Relaxed structures: P21/c La2SiO5(010) on I4/mmm Ca4P2O(001)

2 cells of La2SiO5(010) on 6 of Ca4P2O(001), with [100] along [010]; the film is strained by +1.3% and −3.5% in the plane and +1.1% along its normal. The learned potential PET-MAD placed the film on the substrate, for up to three pairs of terminations. DFT then relaxed up to 6 Å on each side of the interface, with the rest of the substrate held and the rest of the film rigid, and the same atoms of each slab alone.

The interface (72 Ca, 40 La, 118 O, 36 P and 20 Si atoms), relaxed in r2SCAN+rVV10:
286
Lattice="-8.9659 0 0 -4.4829 -13.4488 0 0 0 53.76" pbc="T T F"
Ca -8.963 -13.444 6.607
Ca -4.48 -13.444 6.607
Ca -8.963 -8.961 6.607
Ca -4.481 -8.961 6.607
Ca -8.963 -4.478 6.607
Ca -4.481 -4.478 6.607
P -11.213 -11.21 7.056
P -6.73 -11.21 7.056
P -6.73 -6.727 7.056
P -2.247 -6.727 7.056
P -6.73 -2.244 7.056
P -2.247 -2.244 7.056
Ca -8.969 -11.208 9.12
Ca -4.486 -11.208 9.12
Ca -11.21 -8.967 9.117
O -8.967 -8.967 9.076
Ca -6.727 -8.967 9.117
O -4.484 -8.967 9.076
Ca -8.969 -6.725 9.12
Ca -4.486 -6.725 9.12
O -8.967 -4.484 9.076
Ca -6.727 -4.484 9.117
O -4.484 -4.484 9.076
Ca -2.244 -4.484 9.117
Ca -8.969 -2.242 9.12
Ca -4.486 -2.242 9.12
Ca -6.727 -0.001 9.117
O -4.484 -0.002 9.076
Ca -2.244 -0.001 9.117
O -0.001 -0.002 9.076
P -11.207 -11.207 11.177
P -6.724 -11.207 11.177
P -6.724 -6.724 11.177
P -2.241 -6.724 11.177
P -6.724 -2.241 11.177
P -2.241 -2.241 11.177
Ca -8.966 -8.966 11.736
Ca -4.483 -8.966 11.736
Ca -8.966 -4.483 11.736
Ca -4.483 -4.483 11.736
Ca -4.483 0 11.736
Ca 0 0 11.736
Ca -11.207 -11.207 14.04
Ca -6.724 -11.207 14.04
Ca -6.724 -6.724 14.04
Ca -2.241 -6.724 14.04
Ca -6.724 -2.241 14.04
Ca -2.241 -2.241 14.04
P -8.966 -8.966 14.599
P -4.483 -8.966 14.599
P -8.966 -4.483 14.599
P -4.483 -4.483 14.599
P -4.483 0 14.599
P 0 0 14.599
O -11.207 -11.207 16.64
Ca -8.966 -11.207 16.64
O -6.724 -11.207 16.64
Ca -4.483 -11.207 16.64
Ca -11.207 -8.966 16.64
Ca -6.724 -8.966 16.64
Ca -8.966 -6.724 16.64
O -6.724 -6.724 16.64
Ca -4.483 -6.724 16.64
O -2.241 -6.724 16.64
Ca -6.724 -4.483 16.64
Ca -2.241 -4.483 16.64
Ca -8.966 -2.241 16.64
O -6.724 -2.241 16.64
Ca -4.483 -2.241 16.64
O -2.241 -2.241 16.64
Ca -6.724 0 16.64
Ca -2.241 0 16.64
P -8.966 -8.966 18.681
P -4.483 -8.966 18.681
P -8.966 -4.483 18.681
P -4.483 -4.483 18.681
P -4.483 0 18.681
P 0 0 18.681
Ca -11.207 -11.207 19.24
Ca -6.724 -11.207 19.24
Ca -6.724 -6.724 19.24
Ca -2.241 -6.724 19.24
Ca -6.724 -2.241 19.24
Ca -2.241 -2.241 19.24
Ca -8.966 -8.966 21.544
Ca -4.483 -8.966 21.544
Ca -8.966 -4.483 21.544
Ca -4.483 -4.483 21.544
Ca -4.483 0 21.544
Ca 0 0 21.544
P -11.207 -11.207 22.103
P -6.724 -11.207 22.103
P -6.724 -6.724 22.103
P -2.241 -6.724 22.103
P -6.724 -2.241 22.103
P -2.241 -2.241 22.103
Ca -6.763 -8.909 23.945
O -9.002 -4.47 23.916
Ca -8.92 -11.223 24.026
Ca -4.488 -11.227 23.978
Ca -11.204 -9.014 24.042
O -8.975 -8.975 24.026
O -4.51 -8.955 24.017
Ca -6.796 -4.52 24.025
Ca -2.155 -0.079 24.028
O -8.909 -0.012 24.036
Ca -4.439 -6.693 24.114
O -8.872 -13.43 24.246
O -4.558 -4.482 24.223
Ca -2.255 -4.399 24.173
Ca -11.164 -13.386 24.342
Ca -9.046 -6.696 24.285
Ca -4.531 -2.232 24.329
Ca -8.878 -2.257 24.494
P -6.643 -11.034 25.97
P -11.24 -11.001 26.217
P -11.259 -7.124 26.183
P -6.812 -6.978 26.246
Ca -4.694 -8.995 26.324
P -2.224 -2.348 26.406
P -6.637 -1.972 26.456
Ca -8.912 -9.278 26.563
Ca -8.214 -13.216 26.773
Ca -5.309 -4.577 26.988
Ca -4.413 -12.588 27.072
Ca -1.749 -4.896 27.755
O -6.19 -13.128 28.335
O -3.754 -5.304 28.468
O -9.257 -9.105 28.92
La -11.425 -8.393 28.896
O -8.648 -12.607 29.049
La -0.583 -1.728 29.115
La -7.713 -7.277 29.222
O -6.229 -5.345 29.19
La -5.981 -0.837 29.18
O -12.57 -13.059 29.299
Si -7.128 -12.807 29.588
O -10.164 -6.496 29.563
Si -4.722 -5.822 29.622
O -7.552 -2.354 29.759
O -12.261 -10.444 29.948
O -4.69 -7.432 29.932
O -10.204 -3.951 29.925
Si -12.244 -11.99 30.5
O -6.795 -11.519 30.558
O -2.477 -0.673 30.557
Si -9.939 -5.367 30.731
La -8.978 -10.579 30.849
O -10.748 -12.425 31.028
O -4.431 -4.961 30.991
O -7.332 -8.653 31.08
O -8.377 -5.665 31.125
O -5.076 -2.001 31.105
La -6.678 -3.867 31.16
La -5.178 -9.64 31.399
La -2.967 -2.97 31.512
O -4.295 -12.008 31.771
O -3.117 -8.523 32.131
O -1.857 -5.356 32.076
O -0.787 -1.908 32.105
La -6.338 -12.997 32.728
O -8.543 -12.047 32.916
O -9.588 -9.149 32.871
La -4.101 -6.29 32.947
La -7.911 -7.202 33.033
O -7.269 -2.381 33.029
La -5.614 -0.437 32.961
O -6.309 -5.422 33.094
Si -11.082 -8.732 33.372
Si -8.811 -2.007 33.396
O -5.558 -8.139 33.451
O -3.283 -1.407 33.468
O -5.824 -10.68 33.712
O -3.614 -3.965 33.742
O -11.103 -7.335 34.241
O -8.861 -0.611 34.241
O -11.493 -9.875 34.491
O -9.252 -3.151 34.491
Si -5.923 -9.28 34.568
Si -3.682 -2.555 34.568
La -9.147 -10.801 34.901
La -6.905 -4.077 34.901
O -10.732 -12.663 34.957
O -7.445 -8.856 34.972
O -8.491 -5.939 34.957
O -5.204 -2.131 34.972
La -3.945 -11.746 35.178
La -1.704 -5.022 35.178
O -6.136 -12.803 35.863
O -5.014 -9.441 35.885
O -3.894 -6.078 35.863
O -2.773 -2.717 35.885
La -2.823 -8.384 36.568
La -0.582 -1.66 36.568
O -8.567 -12.219 36.777
O -9.611 -9.302 36.791
La -8.027 -7.438 36.848
O -6.326 -5.495 36.777
O -7.37 -2.578 36.791
La -5.785 -0.713 36.848
Si -7.044 -12.642 37.18
Si -4.803 -5.917 37.18
O -12.613 -13.238 37.255
O -10.372 -6.514 37.255
O -12.225 -10.696 37.506
O -9.983 -3.972 37.506
O -4.777 -7.311 38.035
O -2.535 -0.587 38.035
O -6.626 -11.496 38.284
O -4.385 -4.771 38.284
Si -12.198 -12.09 38.36
Si -9.956 -5.366 38.36
La -8.97 -10.571 38.694
O -7.388 -8.708 38.749
La -6.729 -3.846 38.694
O -5.147 -1.984 38.749
O -10.675 -12.512 38.764
O -8.434 -5.788 38.764
La -5.208 -9.621 38.973
La -2.966 -2.897 38.973
O -4.141 -11.929 39.677
O -3.017 -8.567 39.655
O -1.9 -5.205 39.677
O -0.776 -1.843 39.655
La -6.328 -12.984 40.363
La -4.087 -6.26 40.363
O -8.508 -12.07 40.585
O -9.552 -9.149 40.57
La -7.851 -7.209 40.641
O -6.266 -5.345 40.585
O -7.311 -2.425 40.57
La -5.609 -0.485 40.641
Si -11.075 -8.729 40.973
Si -8.834 -2.004 40.973
O -5.506 -8.134 41.05
O -3.265 -1.41 41.05
O -5.897 -10.675 41.304
O -3.655 -3.951 41.304
O -11.114 -7.33 41.808
O -8.873 -0.606 41.808
O -11.48 -9.872 42.064
O -9.238 -3.147 42.064
Si -5.962 -9.275 42.152
Si -3.721 -2.551 42.152
O -10.742 -12.656 42.548
La -9.133 -10.843 42.488
O -8.5 -5.932 42.548
La -6.892 -4.118 42.488
O -7.474 -8.86 42.574
O -5.233 -2.135 42.574
La -3.926 -11.732 42.758
La -1.685 -5.008 42.758
O -6.121 -12.747 43.417
O -3.879 -6.022 43.417
O -5.045 -9.43 43.466
O -2.804 -2.705 43.466
La -2.789 -8.321 44.039
La -0.548 -1.597 44.039
O -8.589 -12.373 44.365
O -9.595 -9.356 44.436
O -6.347 -5.649 44.365
O -7.354 -2.632 44.436
La -8.076 -7.388 44.618
La -5.834 -0.663 44.618
Si -7.025 -12.722 44.757
Si -4.784 -5.998 44.757
O -12.607 -13.164 44.945
O -12.176 -10.611 44.936
O -10.365 -6.439 44.945
O -9.934 -3.886 44.936
O -4.618 -7.445 45.48
O -2.377 -0.721 45.48
O -6.758 -11.485 45.772
O -4.516 -4.761 45.772
Si -12.175 -11.919 45.973
Si -9.933 -5.195 45.973
La -5.347 -9.685 46.122
La -3.105 -2.96 46.122
La -8.96 -10.621 46.201
La -6.719 -3.896 46.201
O -7.492 -8.877 46.342
O -5.251 -2.152 46.342
O -10.649 -12.299 46.366
O -8.407 -5.574 46.366
O -4.181 -11.445 47.142
O -1.94 -4.721 47.142

The strained slab of P21/c La2SiO5(010) alone (40 La, 100 O and 20 Si atoms), relaxed in r2SCAN+rVV10:
160
Lattice="-8.9659 0 0 -4.4829 -13.4488 0 0 0 32" pbc="T T F"
O -6.095 -13.289 6.612
O -3.853 -6.564 6.613
O -8.593 -12.433 7.387
O -9.513 -9.129 7.448
O -6.351 -5.708 7.387
O -7.272 -2.405 7.449
La -11.648 -8.321 7.626
La -8.04 -7.372 7.599
La -9.407 -1.596 7.626
La -5.798 -0.647 7.599
Si -7.066 -12.815 7.786
Si -4.824 -6.09 7.786
O -12.483 -13.241 8.008
O -10.241 -6.517 8.01
O -12.39 -10.558 8.281
O -10.149 -3.834 8.281
O -6.623 -11.569 8.812
O -4.821 -7.4 8.819
O -4.381 -4.844 8.812
O -2.58 -0.676 8.819
Si -12.21 -12 9.02
Si -9.969 -5.275 9.021
La -8.902 -10.621 9.16
La -6.661 -3.897 9.16
O -7.39 -8.669 9.34
O -5.149 -1.945 9.34
O -10.646 -12.343 9.414
O -8.404 -5.618 9.414
La -5.226 -9.685 9.746
La -2.985 -2.961 9.746
O -2.983 -8.567 10.298
O -0.742 -1.843 10.298
O -4.141 -11.969 10.368
O -1.899 -5.244 10.37
La -6.337 -13.006 11
La -4.096 -6.281 11.001
O -8.5 -12.082 11.224
O -9.516 -9.139 11.186
O -6.259 -5.358 11.224
O -7.275 -2.415 11.186
La -7.859 -7.17 11.286
La -5.617 -0.446 11.286
Si -11.031 -8.729 11.617
Si -8.79 -2.004 11.617
O -5.512 -8.132 11.703
O -3.271 -1.407 11.703
O -5.882 -10.677 11.962
O -3.64 -3.953 11.962
O -11.098 -7.331 12.47
O -8.856 -0.606 12.47
O -11.488 -9.871 12.721
O -9.247 -3.146 12.721
Si -5.918 -9.275 12.798
Si -3.677 -2.551 12.798
La -9.142 -10.797 13.131
La -6.9 -4.072 13.131
O -10.727 -12.659 13.187
O -7.44 -8.851 13.202
O -8.486 -5.934 13.187
O -5.199 -2.127 13.202
La -3.94 -11.742 13.408
La -1.699 -5.018 13.408
O -6.131 -12.799 14.093
O -5.009 -9.437 14.115
O -3.889 -6.074 14.093
O -2.768 -2.712 14.115
La -2.818 -8.38 14.798
La -0.577 -1.655 14.798
O -8.562 -12.215 15.007
O -9.607 -9.298 15.021
O -6.321 -5.491 15.007
O -7.365 -2.574 15.021
La -8.022 -7.434 15.078
La -5.78 -0.709 15.078
Si -7.039 -12.638 15.41
Si -4.798 -5.913 15.41
O -12.608 -13.234 15.485
O -10.367 -6.51 15.485
O -12.22 -10.692 15.736
O -9.978 -3.968 15.736
O -4.772 -7.307 16.264
O -2.53 -0.583 16.264
O -6.621 -11.491 16.514
O -4.38 -4.767 16.514
Si -12.193 -12.086 16.589
Si -9.951 -5.362 16.589
La -8.966 -10.567 16.924
La -6.724 -3.842 16.924
O -10.67 -12.508 16.994
O -7.383 -8.704 16.979
O -8.429 -5.784 16.994
O -5.142 -1.979 16.979
La -5.203 -9.617 17.203
La -2.961 -2.893 17.203
O -4.136 -11.925 17.907
O -3.013 -8.563 17.885
O -1.895 -5.201 17.907
O -0.771 -1.838 17.885
La -6.323 -12.98 18.593
La -4.082 -6.255 18.593
O -8.503 -12.065 18.814
O -9.547 -9.145 18.8
O -6.261 -5.341 18.814
O -7.306 -2.42 18.8
La -7.846 -7.205 18.871
La -5.604 -0.48 18.871
Si -11.07 -8.724 19.203
Si -8.829 -2 19.203
O -5.501 -8.13 19.28
O -3.26 -1.405 19.28
O -5.892 -10.671 19.534
O -3.65 -3.947 19.534
O -11.11 -7.326 20.037
O -8.868 -0.602 20.037
O -11.475 -9.867 20.294
O -9.233 -3.143 20.294
Si -5.957 -9.271 20.382
Si -3.716 -2.546 20.382
La -9.128 -10.838 20.717
La -6.887 -4.114 20.717
O -10.737 -12.652 20.778
O -7.47 -8.855 20.803
O -8.495 -5.928 20.778
O -5.228 -2.131 20.803
La -3.921 -11.728 20.988
La -1.68 -5.003 20.988
O -6.116 -12.742 21.647
O -3.874 -6.018 21.647
O -5.04 -9.426 21.696
O -2.799 -2.701 21.696
La -2.784 -8.317 22.269
La -0.543 -1.592 22.269
O -8.584 -12.369 22.595
O -6.342 -5.644 22.595
O -9.59 -9.352 22.666
O -7.349 -2.627 22.666
La -8.071 -7.383 22.848
La -5.829 -0.659 22.848
Si -7.02 -12.718 22.987
Si -4.779 -5.993 22.987
O -12.602 -13.159 23.175
O -12.171 -10.607 23.166
O -10.36 -6.435 23.175
O -9.929 -3.882 23.166
O -4.614 -7.441 23.71
O -2.372 -0.717 23.71
O -6.753 -11.481 24.001
O -4.511 -4.756 24.001
Si -12.17 -11.915 24.202
Si -9.928 -5.19 24.202
La -8.955 -10.617 24.43
La -5.342 -9.681 24.352
La -6.714 -3.892 24.43
La -3.1 -2.956 24.352
O -10.644 -12.294 24.596
O -7.487 -8.872 24.572
O -8.402 -5.57 24.596
O -5.246 -2.148 24.572
O -4.176 -11.441 25.371
O -1.935 -4.717 25.371
